Relaxed structures from a DFT study of CH3N(CH3)CH2C(CH3)(O)O adsorbed on Cu(111)

They can include metastable forms and reference structures, such as a clean host or a free molecule. Learned potentials proposed many of the starting structures, and made any amorphous part.

A slab (C5Cu64H11NO2), relaxed in rev-vdW-DF2 with the first 32 atoms held:
83
Lattice="10.2041 0 0 -5.102 8.837 0 0 0 22.5" pbc="T T F"
Cu 1.276 0.736 6
Cu 3.826 0.736 6
Cu 6.378 0.736 6
Cu 8.929 0.736 6
Cu 0 2.946 6
Cu 2.551 2.946 6
Cu 5.102 2.946 6
Cu 7.653 2.946 6
Cu -1.276 5.155 6
Cu 1.275 5.155 6
Cu 3.826 5.155 6
Cu 6.378 5.155 6
Cu -2.551 7.364 6
Cu 0 7.364 6
Cu 2.551 7.364 6
Cu 5.102 7.364 6
Cu 0 0 8.083
Cu 2.551 0 8.083
Cu 5.102 0 8.083
Cu 7.653 0 8.083
Cu -1.276 2.209 8.083
Cu 1.275 2.209 8.083
Cu 3.826 2.209 8.083
Cu 6.378 2.209 8.083
Cu -2.551 4.418 8.083
Cu 0 4.418 8.083
Cu 2.551 4.418 8.083
Cu 5.102 4.418 8.083
Cu -3.827 6.628 8.083
Cu -1.276 6.628 8.083
Cu 1.276 6.628 8.083
Cu 3.826 6.628 8.083
Cu 2.539 1.492 10.122
Cu 5.089 1.492 10.126
Cu -1.31 3.692 10.141
Cu 1.246 3.685 10.138
Cu -0.039 5.902 10.134
Cu -3.833 8.128 10.102
Cu -1.289 8.12 10.13
Cu -0.05 1.465 10.182
Cu 7.651 1.473 10.181
Cu 3.796 3.714 10.172
Cu 6.344 3.721 10.18
Cu -2.609 5.904 10.175
Cu 2.523 5.904 10.16
Cu 5.06 5.899 10.162
Cu 1.282 8.095 10.171
Cu 3.803 8.117 10.175
Cu 5.178 7.482 12.088
Cu 1.289 0.797 12.166
Cu 3.811 0.761 12.201
Cu 6.331 0.751 12.18
Cu 2.493 2.935 12.195
Cu 5.06 2.93 12.205
Cu -0.059 2.955 12.195
Cu 7.606 2.966 12.204
Cu 1.164 5.13 12.171
Cu -1.335 5.164 12.204
Cu -2.504 7.422 12.178
Cu -0.027 7.368 12.192
Cu 3.712 5.083 12.253
Cu 6.294 5.139 12.327
Cu 2.519 7.371 12.259
Cu 8.899 0.729 12.412
O 5.676 6.51 13.713
O 3.346 6.34 13.803
C 4.519 6.567 14.546
N 8.851 0.255 14.683
H 6.842 0.935 14.716
H 1.938 7.992 14.808
H 0.213 1.673 14.903
H 8.768 2.359 14.909
C 7.448 0.118 15.136
H 4.739 4.502 15.102
C -0.818 1.515 15.249
C 4.548 7.974 15.246
H -4.6 8.281 15.247
C 4.647 5.474 15.61
H 7.403 0.172 16.243
H 5.542 5.638 16.227
H 3.755 5.46 16.253
H 4.236 7.846 16.301
H -0.833 1.482 16.357

A slab (C5Cu64H11NO2), relaxed in rev-vdW-DF2 with the first 32 atoms held:
83
Lattice="10.2041 0 0 -5.102 8.837 0 0 0 22.5" pbc="T T F"
Cu 1.276 0.736 6
Cu 3.826 0.736 6
Cu 6.378 0.736 6
Cu 8.929 0.736 6
Cu 0 2.946 6
Cu 2.551 2.946 6
Cu 5.102 2.946 6
Cu 7.653 2.946 6
Cu -1.276 5.155 6
Cu 1.275 5.155 6
Cu 3.826 5.155 6
Cu 6.378 5.155 6
Cu -2.551 7.364 6
Cu 0 7.364 6
Cu 2.551 7.364 6
Cu 5.102 7.364 6
Cu 0 0 8.083
Cu 2.551 0 8.083
Cu 5.102 0 8.083
Cu 7.653 0 8.083
Cu -1.276 2.209 8.083
Cu 1.275 2.209 8.083
Cu 3.826 2.209 8.083
Cu 6.378 2.209 8.083
Cu -2.551 4.418 8.083
Cu 0 4.418 8.083
Cu 2.551 4.418 8.083
Cu 5.102 4.418 8.083
Cu -3.827 6.628 8.083
Cu -1.276 6.628 8.083
Cu 1.276 6.628 8.083
Cu 3.826 6.628 8.083
Cu 2.513 1.487 10.141
Cu 5.068 1.488 10.149
Cu -1.301 3.696 10.118
Cu 1.261 3.701 10.123
Cu -0.012 5.903 10.114
Cu 2.544 5.909 10.128
Cu -3.862 8.112 10.141
Cu -1.304 8.106 10.137
Cu 1.251 8.122 10.149
Cu -0.056 1.482 10.175
Cu 7.616 1.485 10.17
Cu 3.83 3.684 10.17
Cu 6.356 3.696 10.194
Cu -2.601 5.886 10.173
Cu 5.103 5.893 10.194
Cu 3.796 8.143 10.186
Cu -1.256 5.203 12.138
Cu 6.284 0.638 12.183
Cu 1.21 0.75 12.216
Cu 3.709 0.705 12.175
Cu 0.043 2.993 12.162
Cu 2.511 2.958 12.197
Cu 7.726 3.04 12.153
Cu 1.268 5.18 12.197
Cu 3.788 5.173 12.202
Cu -0.056 7.342 12.174
Cu -2.612 7.375 12.188
Cu 2.524 7.355 12.202
Cu 5.056 7.397 12.218
Cu 5.03 2.973 12.256
Cu 8.851 0.772 12.367
Cu 6.362 5.146 12.418
O 5.724 1.786 13.681
O 8.011 2.227 13.901
C 6.791 2.102 14.577
H -1.935 6.098 14.635
H -1.467 4.362 14.691
N 6.653 4.726 14.712
H 5.971 6.72 14.918
H 7.051 0.022 15.049
H 4.692 5.476 15.022
C -2.17 5.116 15.069
C 6.361 3.406 15.326
C 5.727 5.718 15.302
H 5.273 3.323 15.455
C 6.891 0.964 15.596
H 5.965 0.878 16.183
H -2.065 5.179 16.171
H 7.741 1.132 16.272
H 6.822 3.399 16.333
H 5.814 5.727 16.407

A slab (C5Cu64H11NO2), relaxed in rev-vdW-DF2 with the first 32 atoms held:
83
Lattice="10.2041 0 0 -5.102 8.837 0 0 0 22.5" pbc="T T F"
Cu 1.276 0.736 6
Cu 3.826 0.736 6
Cu 6.378 0.736 6
Cu 8.929 0.736 6
Cu 0 2.946 6
Cu 2.551 2.946 6
Cu 5.102 2.946 6
Cu 7.653 2.946 6
Cu -1.276 5.155 6
Cu 1.275 5.155 6
Cu 3.826 5.155 6
Cu 6.378 5.155 6
Cu -2.551 7.364 6
Cu 0 7.364 6
Cu 2.551 7.364 6
Cu 5.102 7.364 6
Cu 0 0 8.083
Cu 2.551 0 8.083
Cu 5.102 0 8.083
Cu 7.653 0 8.083
Cu -1.276 2.209 8.083
Cu 1.275 2.209 8.083
Cu 3.826 2.209 8.083
Cu 6.378 2.209 8.083
Cu -2.551 4.418 8.083
Cu 0 4.418 8.083
Cu 2.551 4.418 8.083
Cu 5.102 4.418 8.083
Cu -3.827 6.628 8.083
Cu -1.276 6.628 8.083
Cu 1.276 6.628 8.083
Cu 3.826 6.628 8.083
Cu -0.038 1.485 10.136
Cu -1.29 3.706 10.123
Cu 6.37 3.705 10.103
Cu -2.571 5.912 10.132
Cu -0.017 5.915 10.126
Cu -3.859 8.106 10.136
Cu 3.794 8.104 10.14
Cu 2.523 1.485 10.164
Cu 5.081 1.483 10.176
Cu 7.596 1.473 10.18
Cu 1.267 3.682 10.17
Cu 3.786 3.686 10.162
Cu 2.546 5.885 10.179
Cu 5.061 5.879 10.179
Cu 1.248 8.137 10.178
Cu -1.304 8.15 10.173
Cu 5.197 2.993 12.082
Cu 1.167 0.703 12.173
Cu 8.878 0.733 12.197
Cu -0.068 2.955 12.199
Cu 7.678 2.975 12.162
Cu -1.296 5.181 12.204
Cu 1.208 5.177 12.207
Cu 6.415 5.216 12.187
Cu -2.593 7.386 12.19
Cu -0.041 7.369 12.178
Cu 2.512 7.363 12.203
Cu 5.048 7.362 12.204
Cu 3.776 0.748 12.264
Cu 2.407 2.935 12.256
Cu 3.746 5.148 12.331
Cu 6.328 0.762 12.413
O 4.64 3.929 13.709
O 3.328 1.996 13.807
C 4.116 2.896 14.546
N 5.915 0.96 14.677
H 0.382 7.72 14.724
H -1.052 8.794 14.817
H 7.93 1.596 14.891
H 2.587 8.663 14.905
H 2.443 4.119 15.114
C -0.013 8.659 15.141
C 7.274 0.787 15.241
C 5.357 2.219 15.235
H 6.153 2.976 15.218
C 3.241 3.553 15.616
H 3.836 4.245 16.23
H 0.016 8.601 16.247
H 7.24 0.797 16.349
H 5.104 2.022 16.295
H 2.787 2.788 16.261

A slab (C5Cu64H11NO2), relaxed in rev-vdW-DF2 with the first 32 atoms held:
83
Lattice="10.2041 0 0 -5.102 8.837 0 0 0 22.5" pbc="T T F"
Cu 1.276 0.736 6
Cu 3.826 0.736 6
Cu 6.378 0.736 6
Cu 8.929 0.736 6
Cu 0 2.946 6
Cu 2.551 2.946 6
Cu 5.102 2.946 6
Cu 7.653 2.946 6
Cu -1.276 5.155 6
Cu 1.275 5.155 6
Cu 3.826 5.155 6
Cu 6.378 5.155 6
Cu -2.551 7.364 6
Cu 0 7.364 6
Cu 2.551 7.364 6
Cu 5.102 7.364 6
Cu 0 0 8.083
Cu 2.551 0 8.083
Cu 5.102 0 8.083
Cu 7.653 0 8.083
Cu -1.276 2.209 8.083
Cu 1.275 2.209 8.083
Cu 3.826 2.209 8.083
Cu 6.378 2.209 8.083
Cu -2.551 4.418 8.083
Cu 0 4.418 8.083
Cu 2.551 4.418 8.083
Cu 5.102 4.418 8.083
Cu -3.827 6.628 8.083
Cu -1.276 6.628 8.083
Cu 1.276 6.628 8.083
Cu 3.826 6.628 8.083
Cu -0.011 1.491 10.14
Cu 7.638 1.489 10.146
Cu 1.236 3.704 10.126
Cu 3.804 3.696 10.118
Cu -0.047 5.91 10.129
Cu 2.508 5.905 10.116
Cu -3.842 8.117 10.143
Cu 1.243 8.121 10.148
Cu 3.804 8.107 10.135
Cu 2.559 1.485 10.178
Cu 5.091 1.485 10.173
Cu -1.329 3.691 10.173
Cu 6.35 3.7 10.195
Cu -2.603 5.897 10.194
Cu 5.103 5.888 10.175
Cu -1.298 8.146 10.189
Cu 3.747 5.205 12.139
Cu 6.411 0.639 12.183
Cu 8.989 0.708 12.17
Cu 1.285 0.752 12.215
Cu -0.022 2.962 12.194
Cu 2.45 2.996 12.166
Cu 4.98 3.046 12.152
Cu -1.302 5.176 12.203
Cu 1.218 5.182 12.199
Cu 2.542 7.345 12.174
Cu -2.564 7.401 12.216
Cu -0.035 7.356 12.203
Cu 5.104 7.377 12.189
Cu 7.668 2.971 12.255
Cu 3.848 0.777 12.375
Cu 6.34 5.151 12.42
O 6.973 1.784 13.681
O 4.686 2.236 13.898
C 5.906 2.108 14.574
H 4.393 6.085 14.63
H 3.945 4.342 14.684
N 6.025 4.732 14.708
H -3.525 6.734 14.922
H -2.229 5.509 15.023
H 5.638 0.031 15.052
C 4.638 5.104 15.063
C 6.334 3.415 15.32
C -3.268 5.735 15.303
H 7.424 3.342 15.44
C 5.802 0.973 15.597
H 6.729 0.885 16.183
H 4.531 5.167 16.166
H 4.954 1.148 16.273
H 5.882 3.404 16.331
H 6.847 5.738 16.408

A slab (C5Cu64H11NO2), relaxed in rev-vdW-DF2 with the first 32 atoms held:
83
Lattice="10.2041 0 0 -5.102 8.837 0 0 0 22.5" pbc="T T F"
Cu 1.276 0.736 6
Cu 3.826 0.736 6
Cu 6.378 0.736 6
Cu 8.929 0.736 6
Cu 0 2.946 6
Cu 2.551 2.946 6
Cu 5.102 2.946 6
Cu 7.653 2.946 6
Cu -1.276 5.155 6
Cu 1.275 5.155 6
Cu 3.826 5.155 6
Cu 6.378 5.155 6
Cu -2.551 7.364 6
Cu 0 7.364 6
Cu 2.551 7.364 6
Cu 5.102 7.364 6
Cu 0 0 8.083
Cu 2.551 0 8.083
Cu 5.102 0 8.083
Cu 7.653 0 8.083
Cu -1.276 2.209 8.083
Cu 1.275 2.209 8.083
Cu 3.826 2.209 8.083
Cu 6.378 2.209 8.083
Cu -2.551 4.418 8.083
Cu 0 4.418 8.083
Cu 2.551 4.418 8.083
Cu 5.102 4.418 8.083
Cu -3.827 6.628 8.083
Cu -1.276 6.628 8.083
Cu 1.276 6.628 8.083
Cu 3.826 6.628 8.083
Cu -0.042 1.489 10.149
Cu 2.523 1.494 10.124
Cu 1.253 3.7 10.13
Cu -2.579 5.899 10.135
Cu -0.022 5.899 10.132
Cu 5.073 5.903 10.13
Cu -3.856 8.113 10.138
Cu -1.303 8.112 10.134
Cu 5.089 1.5 10.189
Cu 7.613 1.481 10.174
Cu -1.311 3.687 10.151
Cu 3.837 3.681 10.185
Cu 6.349 3.674 10.201
Cu 2.526 5.922 10.15
Cu 1.245 8.117 10.152
Cu 3.79 8.134 10.176
Cu 1.255 0.748 12.182
Cu 3.738 0.733 12.157
Cu 6.259 0.689 12.205
Cu 8.942 0.726 12.238
Cu 0.03 3.003 12.182
Cu 2.518 2.964 12.181
Cu 7.623 3.01 12.229
Cu -1.31 5.184 12.186
Cu 1.248 5.178 12.201
Cu 3.788 5.189 12.19
Cu 6.34 5.197 12.18
Cu -0.082 7.332 12.175
Cu -2.601 7.373 12.211
Cu 2.507 7.364 12.25
Cu 5.075 7.372 12.197
Cu 5.072 2.958 12.443
O 8.307 1.91 13.701
O 6.617 0.33 14.055
C 7.399 1.3 14.646
H 3.248 2.046 14.721
N 5.234 2.787 14.666
H 4.542 0.791 14.796
H 3.817 4.357 14.818
H 5.525 4.885 14.848
C 4.237 1.791 15.128
H 7.179 3.373 15.221
C 4.823 4.111 15.189
C 6.556 2.468 15.269
H 3.849 8.789 15.269
C 8.268 0.672 15.742
H 4.182 1.803 16.235
H 8.862 1.438 16.263
H 6.377 2.236 16.338
H 4.803 4.101 16.297
H 7.635 0.141 16.467
